Relaxed structures from a DFT study of BH2N(C(CH3)(NCH3))(CH3) adsorbed on Ir(111)

They can include metastable forms and reference structures, such as a clean host or a free molecule. Learned potentials proposed many of the starting structures, and made any amorphous part.

A slab (BC4H11Ir96N2), relaxed in rev-vdW-DF2 with the first 64 atoms held:
114
Lattice="10.9144 0 0 -5.4572 9.4522 0 0 0 30" pbc="T T F"
Ir 1.364 0.788 6
Ir 4.093 0.788 6
Ir 6.822 0.788 6
Ir 9.55 0.788 6
Ir 0 3.151 6
Ir 2.729 3.151 6
Ir 5.457 3.151 6
Ir 8.186 3.151 6
Ir -1.364 5.514 6
Ir 1.364 5.514 6
Ir 4.093 5.514 6
Ir 6.822 5.514 6
Ir -2.729 7.877 6
Ir 0 7.877 6
Ir 2.729 7.877 6
Ir 5.457 7.877 6
Ir 0 0 8.228
Ir 2.729 0 8.228
Ir 5.457 0 8.228
Ir 8.186 0 8.228
Ir -1.364 2.363 8.228
Ir 1.364 2.363 8.228
Ir 4.093 2.363 8.228
Ir 6.822 2.363 8.228
Ir -2.729 4.726 8.228
Ir 0 4.726 8.228
Ir 2.729 4.726 8.228
Ir 5.457 4.726 8.228
Ir -4.093 7.089 8.228
Ir -1.364 7.089 8.228
Ir 1.364 7.089 8.228
Ir 4.093 7.089 8.228
Ir 0 1.575 10.456
Ir 2.729 1.575 10.456
Ir 5.457 1.575 10.456
Ir 8.186 1.575 10.456
Ir -1.364 3.938 10.456
Ir 1.364 3.938 10.456
Ir 4.093 3.938 10.456
Ir 6.822 3.938 10.456
Ir -2.729 6.301 10.456
Ir 0 6.301 10.456
Ir 2.729 6.301 10.456
Ir 5.457 6.301 10.456
Ir -4.093 8.665 10.456
Ir -1.364 8.665 10.456
Ir 1.364 8.665 10.456
Ir 4.093 8.665 10.456
Ir 1.364 0.788 12.684
Ir 4.093 0.788 12.684
Ir 6.822 0.788 12.684
Ir 9.55 0.788 12.684
Ir 0 3.151 12.684
Ir 2.729 3.151 12.684
Ir 5.457 3.151 12.684
Ir 8.186 3.151 12.684
Ir -1.364 5.514 12.684
Ir 1.364 5.514 12.684
Ir 4.093 5.514 12.684
Ir 6.822 5.514 12.684
Ir -2.729 7.877 12.684
Ir 0 7.877 12.684
Ir 2.729 7.877 12.684
Ir 5.457 7.877 12.684
Ir 0.008 0.015 14.873
Ir 5.449 0.002 14.897
Ir 1.389 2.341 14.921
Ir 4.086 2.336 14.919
Ir -1.357 2.371 14.893
Ir 6.821 2.363 14.901
Ir 0.006 4.729 14.906
Ir 2.736 4.712 14.893
Ir 5.461 4.72 14.898
Ir -2.72 4.756 14.934
Ir -4.063 7.086 14.91
Ir -1.369 7.095 14.941
Ir 1.367 7.089 14.888
Ir 4.102 7.086 14.891
Ir -2.72 9.448 14.904
Ir 2.727 9.451 14.895
Ir -0.026 1.582 17.074
Ir 5.517 1.591 17.079
Ir 8.204 1.577 17.077
Ir -1.341 3.923 17.073
Ir 1.385 3.931 17.081
Ir 4.11 3.938 17.076
Ir 6.821 3.93 17.076
Ir 0.059 6.263 17.073
Ir 2.751 6.29 17.074
Ir 5.453 6.288 17.077
Ir -4.179 8.632 17.061
Ir 1.425 8.664 17.074
Ir 4.102 8.658 17.072
Ir -1.248 8.625 17.193
Ir 2.739 1.579 17.309
Ir -2.72 6.316 17.263
B -2.761 9.222 18.476
H -0.725 8.434 18.693
H 2.914 2.053 18.821
H -1.682 4.61 19.394
N -2.712 6.44 19.378
N -3.162 8.742 19.807
H 7.576 4.513 20.025
C -2.43 5.14 20.005
H 1.414 1.16 20.071
C -3.038 7.431 20.199
C 1.583 0.255 20.665
H -2.017 5.239 21.017
H -4.856 9.319 20.969
H 2.177 0.525 21.551
C -3.302 7.123 21.654
H 7.008 6.213 21.759
H -2.354 6.962 22.192
H -3.825 7.939 22.156

A slab (BC4H11Ir96N2), relaxed in rev-vdW-DF2 with the first 64 atoms held:
114
Lattice="10.9144 0 0 -5.4572 9.4522 0 0 0 30" pbc="T T F"
Ir 1.364 0.788 6
Ir 4.093 0.788 6
Ir 6.822 0.788 6
Ir 9.55 0.788 6
Ir 0 3.151 6
Ir 2.729 3.151 6
Ir 5.457 3.151 6
Ir 8.186 3.151 6
Ir -1.364 5.514 6
Ir 1.364 5.514 6
Ir 4.093 5.514 6
Ir 6.822 5.514 6
Ir -2.729 7.877 6
Ir 0 7.877 6
Ir 2.729 7.877 6
Ir 5.457 7.877 6
Ir 0 0 8.228
Ir 2.729 0 8.228
Ir 5.457 0 8.228
Ir 8.186 0 8.228
Ir -1.364 2.363 8.228
Ir 1.364 2.363 8.228
Ir 4.093 2.363 8.228
Ir 6.822 2.363 8.228
Ir -2.729 4.726 8.228
Ir 0 4.726 8.228
Ir 2.729 4.726 8.228
Ir 5.457 4.726 8.228
Ir -4.093 7.089 8.228
Ir -1.364 7.089 8.228
Ir 1.364 7.089 8.228
Ir 4.093 7.089 8.228
Ir 0 1.575 10.456
Ir 2.729 1.575 10.456
Ir 5.457 1.575 10.456
Ir 8.186 1.575 10.456
Ir -1.364 3.938 10.456
Ir 1.364 3.938 10.456
Ir 4.093 3.938 10.456
Ir 6.822 3.938 10.456
Ir -2.729 6.301 10.456
Ir 0 6.301 10.456
Ir 2.729 6.301 10.456
Ir 5.457 6.301 10.456
Ir -4.093 8.665 10.456
Ir -1.364 8.665 10.456
Ir 1.364 8.665 10.456
Ir 4.093 8.665 10.456
Ir 1.364 0.788 12.684
Ir 4.093 0.788 12.684
Ir 6.822 0.788 12.684
Ir 9.55 0.788 12.684
Ir 0 3.151 12.684
Ir 2.729 3.151 12.684
Ir 5.457 3.151 12.684
Ir 8.186 3.151 12.684
Ir -1.364 5.514 12.684
Ir 1.364 5.514 12.684
Ir 4.093 5.514 12.684
Ir 6.822 5.514 12.684
Ir -2.729 7.877 12.684
Ir 0 7.877 12.684
Ir 2.729 7.877 12.684
Ir 5.457 7.877 12.684
Ir 2.753 -0.001 14.905
Ir 5.458 0 14.93
Ir 8.184 0 14.896
Ir 4.103 2.349 14.92
Ir 1.359 2.376 14.852
Ir 6.822 2.362 14.888
Ir 9.548 2.361 14.897
Ir -2.727 4.727 14.91
Ir 0.009 4.736 14.903
Ir 2.757 4.699 14.941
Ir 5.446 4.693 14.933
Ir -4.078 7.084 14.895
Ir -1.355 7.107 14.908
Ir 1.361 7.091 14.899
Ir 4.099 7.075 14.888
Ir -5.443 9.448 14.897
Ir 0.022 1.568 17.069
Ir 2.665 1.552 17.071
Ir 8.244 1.568 17.073
Ir -1.339 3.932 17.08
Ir 1.358 3.916 17.07
Ir 6.873 3.936 17.073
Ir -2.71 6.297 17.079
Ir 0.024 6.286 17.081
Ir 2.747 6.295 17.074
Ir 5.481 6.295 17.064
Ir -4.103 8.633 17.083
Ir 1.432 8.618 17.077
Ir 4.118 8.647 17.073
Ir 5.567 1.554 17.221
Ir 4.103 3.914 17.268
Ir -1.349 8.659 17.355
B 4.047 1.041 18.533
H 6.138 1.698 18.708
H -1.158 8.119 18.841
N 4.118 3.81 19.393
H 5.174 5.625 19.384
N 3.679 1.521 19.871
C 4.406 5.119 19.995
H 3.508 5.762 19.985
C 3.789 2.837 20.234
H -2.587 9.079 20.176
C 2.999 0.552 20.747
H 2 0.908 21.037
H 4.803 5.038 21.015
H 3.596 0.329 21.644
C 3.505 3.174 21.679
H 2.922 4.099 21.757
H 2.95 2.378 22.178
H 4.445 3.319 22.235

A slab (BC4H11Ir96N2), relaxed in rev-vdW-DF2 with the first 64 atoms held:
114
Lattice="10.9144 0 0 -5.4572 9.4522 0 0 0 30" pbc="T T F"
Ir 1.364 0.788 6
Ir 4.093 0.788 6
Ir 6.822 0.788 6
Ir 9.55 0.788 6
Ir 0 3.151 6
Ir 2.729 3.151 6
Ir 5.457 3.151 6
Ir 8.186 3.151 6
Ir -1.364 5.514 6
Ir 1.364 5.514 6
Ir 4.093 5.514 6
Ir 6.822 5.514 6
Ir -2.729 7.877 6
Ir 0 7.877 6
Ir 2.729 7.877 6
Ir 5.457 7.877 6
Ir 0 0 8.228
Ir 2.729 0 8.228
Ir 5.457 0 8.228
Ir 8.186 0 8.228
Ir -1.364 2.363 8.228
Ir 1.364 2.363 8.228
Ir 4.093 2.363 8.228
Ir 6.822 2.363 8.228
Ir -2.729 4.726 8.228
Ir 0 4.726 8.228
Ir 2.729 4.726 8.228
Ir 5.457 4.726 8.228
Ir -4.093 7.089 8.228
Ir -1.364 7.089 8.228
Ir 1.364 7.089 8.228
Ir 4.093 7.089 8.228
Ir 0 1.575 10.456
Ir 2.729 1.575 10.456
Ir 5.457 1.575 10.456
Ir 8.186 1.575 10.456
Ir -1.364 3.938 10.456
Ir 1.364 3.938 10.456
Ir 4.093 3.938 10.456
Ir 6.822 3.938 10.456
Ir -2.729 6.301 10.456
Ir 0 6.301 10.456
Ir 2.729 6.301 10.456
Ir 5.457 6.301 10.456
Ir -4.093 8.665 10.456
Ir -1.364 8.665 10.456
Ir 1.364 8.665 10.456
Ir 4.093 8.665 10.456
Ir 1.364 0.788 12.684
Ir 4.093 0.788 12.684
Ir 6.822 0.788 12.684
Ir 9.55 0.788 12.684
Ir 0 3.151 12.684
Ir 2.729 3.151 12.684
Ir 5.457 3.151 12.684
Ir 8.186 3.151 12.684
Ir -1.364 5.514 12.684
Ir 1.364 5.514 12.684
Ir 4.093 5.514 12.684
Ir 6.822 5.514 12.684
Ir -2.729 7.877 12.684
Ir 0 7.877 12.684
Ir 2.729 7.877 12.684
Ir 5.457 7.877 12.684
Ir 2.747 0.009 14.934
Ir 5.452 0 14.892
Ir 6.81 2.35 14.906
Ir 1.375 2.357 14.897
Ir 4.082 2.352 14.881
Ir 9.548 2.356 14.889
Ir 0.012 4.727 14.887
Ir 2.739 4.707 14.923
Ir 5.437 4.706 14.93
Ir 8.181 4.73 14.887
Ir -4.089 7.092 14.899
Ir -1.357 7.109 14.901
Ir 1.366 7.116 14.935
Ir 4.093 7.082 14.894
Ir 2.714 9.433 14.916
Ir -5.454 9.451 14.896
Ir -0.044 1.572 17.073
Ir 5.562 1.558 17.072
Ir 8.22 1.582 17.067
Ir -1.363 3.933 17.075
Ir 1.321 3.956 17.071
Ir 6.874 3.96 17.072
Ir -2.719 6.304 17.078
Ir -0.012 6.262 17.056
Ir 2.753 6.28 17.081
Ir 5.468 6.297 17.085
Ir -4.11 8.622 17.08
Ir 4.112 8.644 17.078
Ir 2.618 1.533 17.211
Ir 4.106 3.946 17.198
Ir 1.39 8.618 17.239
Ir -1.36 8.67 17.218
B 4.083 2.2 18.488
H 2.133 1.409 18.734
H 4.08 3.557 18.909
N 0.682 8.651 19.121
N 5.064 1.316 19.164
C -0.605 9.255 19.183
H 0.4 6.675 19.883
H 2.063 7.317 19.927
H 6.178 2.897 19.991
H 6.953 1.29 20.116
C 1.008 7.587 20.056
C 6 1.831 20.182
H -2.484 9.371 20.215
H -1.721 7.771 20.293
C -1.524 8.851 20.321
H 0.843 7.925 21.094
H 5.561 1.704 21.185
H -1.091 9.108 21.305

A slab (BC4H11Ir96N2), relaxed in rev-vdW-DF2 with the first 64 atoms held:
114
Lattice="10.9144 0 0 -5.4572 9.4522 0 0 0 30" pbc="T T F"
Ir 1.364 0.788 6
Ir 4.093 0.788 6
Ir 6.822 0.788 6
Ir 9.55 0.788 6
Ir 0 3.151 6
Ir 2.729 3.151 6
Ir 5.457 3.151 6
Ir 8.186 3.151 6
Ir -1.364 5.514 6
Ir 1.364 5.514 6
Ir 4.093 5.514 6
Ir 6.822 5.514 6
Ir -2.729 7.877 6
Ir 0 7.877 6
Ir 2.729 7.877 6
Ir 5.457 7.877 6
Ir 0 0 8.228
Ir 2.729 0 8.228
Ir 5.457 0 8.228
Ir 8.186 0 8.228
Ir -1.364 2.363 8.228
Ir 1.364 2.363 8.228
Ir 4.093 2.363 8.228
Ir 6.822 2.363 8.228
Ir -2.729 4.726 8.228
Ir 0 4.726 8.228
Ir 2.729 4.726 8.228
Ir 5.457 4.726 8.228
Ir -4.093 7.089 8.228
Ir -1.364 7.089 8.228
Ir 1.364 7.089 8.228
Ir 4.093 7.089 8.228
Ir 0 1.575 10.456
Ir 2.729 1.575 10.456
Ir 5.457 1.575 10.456
Ir 8.186 1.575 10.456
Ir -1.364 3.938 10.456
Ir 1.364 3.938 10.456
Ir 4.093 3.938 10.456
Ir 6.822 3.938 10.456
Ir -2.729 6.301 10.456
Ir 0 6.301 10.456
Ir 2.729 6.301 10.456
Ir 5.457 6.301 10.456
Ir -4.093 8.665 10.456
Ir -1.364 8.665 10.456
Ir 1.364 8.665 10.456
Ir 4.093 8.665 10.456
Ir 1.364 0.788 12.684
Ir 4.093 0.788 12.684
Ir 6.822 0.788 12.684
Ir 9.55 0.788 12.684
Ir 0 3.151 12.684
Ir 2.729 3.151 12.684
Ir 5.457 3.151 12.684
Ir 8.186 3.151 12.684
Ir -1.364 5.514 12.684
Ir 1.364 5.514 12.684
Ir 4.093 5.514 12.684
Ir 6.822 5.514 12.684
Ir -2.729 7.877 12.684
Ir 0 7.877 12.684
Ir 2.729 7.877 12.684
Ir 5.457 7.877 12.684
Ir -1.359 2.361 14.89
Ir 1.382 2.368 14.908
Ir 4.095 2.372 14.917
Ir 6.82 2.354 14.891
Ir -2.727 4.723 14.896
Ir 0.017 4.729 14.895
Ir 2.74 4.731 14.902
Ir 5.449 4.709 14.901
Ir -4.09 7.083 14.893
Ir -1.358 7.09 14.9
Ir 1.402 7.071 14.938
Ir 4.11 7.079 14.887
Ir -2.758 9.429 14.941
Ir -0.002 9.446 14.909
Ir 2.748 9.438 14.917
Ir 5.455 9.446 14.897
Ir 0.019 1.628 17.066
Ir 2.731 1.555 17.083
Ir 5.47 1.551 17.079
Ir 8.19 1.587 17.076
Ir -1.344 3.939 17.074
Ir 1.365 3.936 17.092
Ir 6.871 3.913 17.069
Ir 5.53 6.243 17.062
Ir -2.684 6.286 17.077
Ir -0.001 6.306 17.087
Ir -1.368 8.653 17.09
Ir 1.365 8.672 17.076
Ir 4.097 8.738 17.119
Ir 4.148 3.897 17.225
Ir 2.739 6.363 17.195
Ir -4.128 8.64 17.209
N 5.239 8.257 18.797
H 4.317 3.896 18.871
B 3.197 4.952 18.862
C 5.072 6.8 19.012
N 3.621 6.377 19.177
H 0.03 0.721 19.625
H 2.398 4.472 19.632
H 2.721 8.142 19.946
H 6.971 6.542 19.995
C 5.399 9.136 19.974
H 5.895 5.136 20.11
C 5.925 6.234 20.133
C 2.835 7.083 20.213
H 1.839 6.63 20.262
H -4.601 8.871 20.525
H 4.532 9.061 20.648
H 5.582 6.573 21.127
H 3.331 6.982 21.192

A slab (BC4H11Ir96N2), relaxed in rev-vdW-DF2 with the first 64 atoms held:
114
Lattice="10.9144 0 0 -5.4572 9.4522 0 0 0 30" pbc="T T F"
Ir 1.364 0.788 6
Ir 4.093 0.788 6
Ir 6.822 0.788 6
Ir 9.55 0.788 6
Ir 0 3.151 6
Ir 2.729 3.151 6
Ir 5.457 3.151 6
Ir 8.186 3.151 6
Ir -1.364 5.514 6
Ir 1.364 5.514 6
Ir 4.093 5.514 6
Ir 6.822 5.514 6
Ir -2.729 7.877 6
Ir 0 7.877 6
Ir 2.729 7.877 6
Ir 5.457 7.877 6
Ir 0 0 8.228
Ir 2.729 0 8.228
Ir 5.457 0 8.228
Ir 8.186 0 8.228
Ir -1.364 2.363 8.228
Ir 1.364 2.363 8.228
Ir 4.093 2.363 8.228
Ir 6.822 2.363 8.228
Ir -2.729 4.726 8.228
Ir 0 4.726 8.228
Ir 2.729 4.726 8.228
Ir 5.457 4.726 8.228
Ir -4.093 7.089 8.228
Ir -1.364 7.089 8.228
Ir 1.364 7.089 8.228
Ir 4.093 7.089 8.228
Ir 0 1.575 10.456
Ir 2.729 1.575 10.456
Ir 5.457 1.575 10.456
Ir 8.186 1.575 10.456
Ir -1.364 3.938 10.456
Ir 1.364 3.938 10.456
Ir 4.093 3.938 10.456
Ir 6.822 3.938 10.456
Ir -2.729 6.301 10.456
Ir 0 6.301 10.456
Ir 2.729 6.301 10.456
Ir 5.457 6.301 10.456
Ir -4.093 8.665 10.456
Ir -1.364 8.665 10.456
Ir 1.364 8.665 10.456
Ir 4.093 8.665 10.456
Ir 1.364 0.788 12.684
Ir 4.093 0.788 12.684
Ir 6.822 0.788 12.684
Ir 9.55 0.788 12.684
Ir 0 3.151 12.684
Ir 2.729 3.151 12.684
Ir 5.457 3.151 12.684
Ir 8.186 3.151 12.684
Ir -1.364 5.514 12.684
Ir 1.364 5.514 12.684
Ir 4.093 5.514 12.684
Ir 6.822 5.514 12.684
Ir -2.729 7.877 12.684
Ir 0 7.877 12.684
Ir 2.729 7.877 12.684
Ir 5.457 7.877 12.684
Ir -1.339 2.349 14.918
Ir 1.348 2.345 14.932
Ir 4.091 2.369 14.886
Ir 6.828 2.362 14.888
Ir -2.724 4.722 14.896
Ir 0.012 4.719 14.894
Ir 2.744 4.74 14.926
Ir 5.463 4.734 14.898
Ir -1.364 7.085 14.903
Ir 1.394 7.075 14.923
Ir 4.111 7.082 14.883
Ir 6.815 7.09 14.927
Ir -5.448 9.439 14.9
Ir -2.744 9.435 14.899
Ir 0.001 9.44 14.89
Ir 2.749 9.438 14.903
Ir 2.784 1.565 17.056
Ir 5.472 1.562 17.07
Ir 8.169 1.581 17.065
Ir -1.341 3.939 17.079
Ir 1.379 3.947 17.075
Ir 4.106 3.879 17.071
Ir 6.854 3.881 17.077
Ir -2.663 6.285 17.082
Ir 0.011 6.289 17.084
Ir -1.365 8.655 17.084
Ir 1.323 8.681 17.068
Ir 4.053 8.742 17.073
Ir 0.041 1.591 17.243
Ir 5.575 6.211 17.208
Ir 2.723 6.289 17.21
Ir -4.091 8.645 17.213
B 4.255 7.132 18.481
H 5.944 5.86 18.727
H 3.069 6.445 18.91
N 0.36 0.962 19.128
N 4.524 8.421 19.162
C -4.975 8.997 19.184
H 2.238 1.69 19.835
H 0.86 2.819 19.926
C 1.149 1.767 20.043
H 2.597 8.592 19.989
H 9.062 0.613 20.122
H -4.14 7.308 20.213
C 3.61 8.969 20.183
C -4.166 8.399 20.319
H -3.131 8.764 20.29
H 0.969 1.453 21.085
H 3.939 8.647 21.184
H -4.601 8.646 21.304
